Relaxed surfaces of Cu15Ge4 (I-43d)

Miller indices refer to the conventional cell with roughly a = 9.7 Å. A slab's termination, or an adsorbate's site, needn't be the most stable one. Unless it was free, the lattice is the bulk crystal's, which may come from another functional.

A (110) slab (60 Cu and 16 Ge atoms), relaxed in PBEsol with the first 27 atoms held:
76
Lattice="8.4333 0 0 -2.8111 7.951 0 0 0 27.5012" pbc="T T F"
Cu 1.326 1.048 11.557
Cu 7.574 2.315 11.663
Cu 0.703 5.466 11.691
Ge 3.066 4.336 11.927
Cu 5.28 3.226 12.074
Cu -1.485 6.566 12.141
Ge 3.453 0 12.551
Ge 7.669 0 12.551
Cu 1.063 3.226 13.029
Cu 2.731 6.566 12.961
Ge -1.151 4.336 13.175
Cu 3.357 2.315 13.439
Cu 4.919 5.466 13.412
Cu 5.543 1.048 13.545
Cu 1.326 0.337 13.956
Cu 0.546 6.025 14.112
Cu -0.703 1.988 14.273
Cu 2.687 4.511 14.433
Cu 5.498 3.35 14.59
Cu 4.763 7.563 15
Cu 3.514 0.497 15.133
Cu -1.748 5.924 15.106
Ge 1.66 2.348 15.37
Cu -0.124 4.066 15.516
Cu 2.469 6.752 15.584
Ge 5.877 1.267 15.994
Ge 4.471 5.243 15.994
Cu 4.119 4.024 7.211
Cu 5.997 2.237 7.397
Cu 2.275 5.781 7.638
Cu 7.852 0.575 7.719
Cu 0.394 7.433 7.855
Cu 1.903 3.436 8.096
Cu 3.78 1.825 8.284
Cu 6.255 4.51 8.322
Ge 4.522 6.237 8.322
Cu 5.54 0.08 8.603
Cu -0.421 2.777 8.786
Ge 0.238 5.182 8.821
Ge 1.551 1.176 8.927
Cu -1.706 6.736 9.34
Cu 3.927 4.026 9.608
Ge 5.818 2.365 9.807
Cu 7.76 0.405 10.098
Cu 2.49 5.997 10.113
Cu 0.48 7.513 10.211
Cu 1.284 3.346 10.501
Cu -1.414 4.527 10.659
Cu 3.486 1.968 10.86
Cu 4.847 5.941 10.903
Cu 5.525 0.353 11.15
Cu 3.862 2.766 16.346
Cu 1.214 0.107 16.509
Ge 0.259 6.372 16.597
Cu 2.183 4.497 16.939
Cu -0.387 1.945 16.956
Cu 6.091 3.537 17.088
Cu 4.104 7.382 17.409
Cu 4.208 0.521 17.57
Cu 6.316 5.928 17.582
Cu 1.966 2.091 17.804
Cu -0.11 4.338 17.888
Cu 4.164 5.096 18.615
Cu 1.827 6.231 18.681
Cu 6.324 1.556 18.791
Cu -0.421 7.34 18.854
Ge 0.195 0.439 19.025
Cu 4.15 2.666 18.964
Ge 6.284 3.905 19.595
Ge 2.126 3.994 19.604
Cu 0.027 2.708 19.669
Cu 3.747 7.265 19.836
Cu 6.047 6.217 19.987
Ge 4.366 0.345 20.093
Cu 2.247 1.531 20.126
Cu -0.052 5.213 20.105

A (110) slab (60 Cu and 16 Ge atoms), relaxed in PBEsol with the first 30 atoms held:
76
Lattice="8.4333 0 0 -2.8111 7.951 0 0 0 27.8843" pbc="T T F"
Ge 3.453 0 11.374
Ge 7.669 0 11.374
Cu 2.731 6.566 11.784
Cu 1.063 3.226 11.851
Ge -1.151 4.336 11.997
Cu 4.919 5.466 12.234
Cu 3.357 2.315 12.261
Cu 5.543 1.048 12.368
Cu 1.326 0.337 12.778
Cu 0.546 6.025 12.934
Cu -0.703 1.988 13.095
Cu 2.687 4.511 13.256
Cu 5.498 3.35 13.412
Cu 4.763 7.563 13.822
Cu -1.748 5.924 13.929
Cu 3.514 0.497 13.956
Ge 1.66 2.348 14.193
Cu -0.124 4.066 14.339
Cu 2.469 6.752 14.406
Ge 5.877 1.267 14.816
Ge 4.471 5.243 14.816
Cu 3.875 2.776 15.227
Cu 1.281 0.09 15.294
Ge 0.255 6.323 15.44
Cu -0.342 1.949 15.704
Cu 2.108 4.472 15.677
Cu 6.168 3.587 15.811
Cu 4.093 7.326 16.221
Cu 4.093 0.535 16.377
Cu -2.108 5.963 16.538
Cu 6.242 4.547 7.279
Ge 4.446 6.223 7.319
Cu 2.701 7.903 7.633
Ge 1.589 1.247 7.941
Cu -0.349 2.851 7.863
Ge 0.136 5.235 7.919
Ge 5.803 2.284 8.329
Cu -1.777 6.778 8.334
Cu 7.726 0.503 8.638
Cu 4.211 4.071 8.59
Cu 2.383 5.768 8.7
Cu 0.494 7.482 8.868
Cu 1.539 3.381 9.224
Cu 3.556 1.881 9.477
Cu 6.76 4.576 9.625
Cu 4.621 6.162 9.833
Cu 5.554 0.367 9.996
Cu 1.353 1.107 10.411
Cu -0.821 2.329 10.375
Cu 0.676 5.407 10.487
Ge 3.102 4.324 10.79
Cu 5.282 3.07 10.869
Cu -1.468 6.614 10.938
Cu 1.957 2.021 16.701
Cu -0.158 4.315 16.895
Cu 4.202 5.033 17.261
Cu 2.03 6.345 17.302
Cu 6.327 1.502 17.355
Ge 0.275 0.33 17.583
Cu 4.148 2.62 17.745
Cu -0.318 7.123 17.75
Ge 2.054 4.017 18.136
Cu 0.051 2.534 18.702
Ge 6.22 3.747 18.66
Cu 3.945 7.169 18.816
Ge 4.501 0.296 19.023
Cu 2.265 1.439 19.104
Cu 6.151 6.105 19.096
Cu -0.111 4.917 19.33
Cu 4.098 4.753 19.678
Cu 6.496 1.536 19.799
Cu 1.983 5.983 19.856
Cu 0.257 0.403 20.014
Cu 4.202 2.411 20.232
Cu -0.285 7.189 20.17
Cu 1.958 3.537 20.404
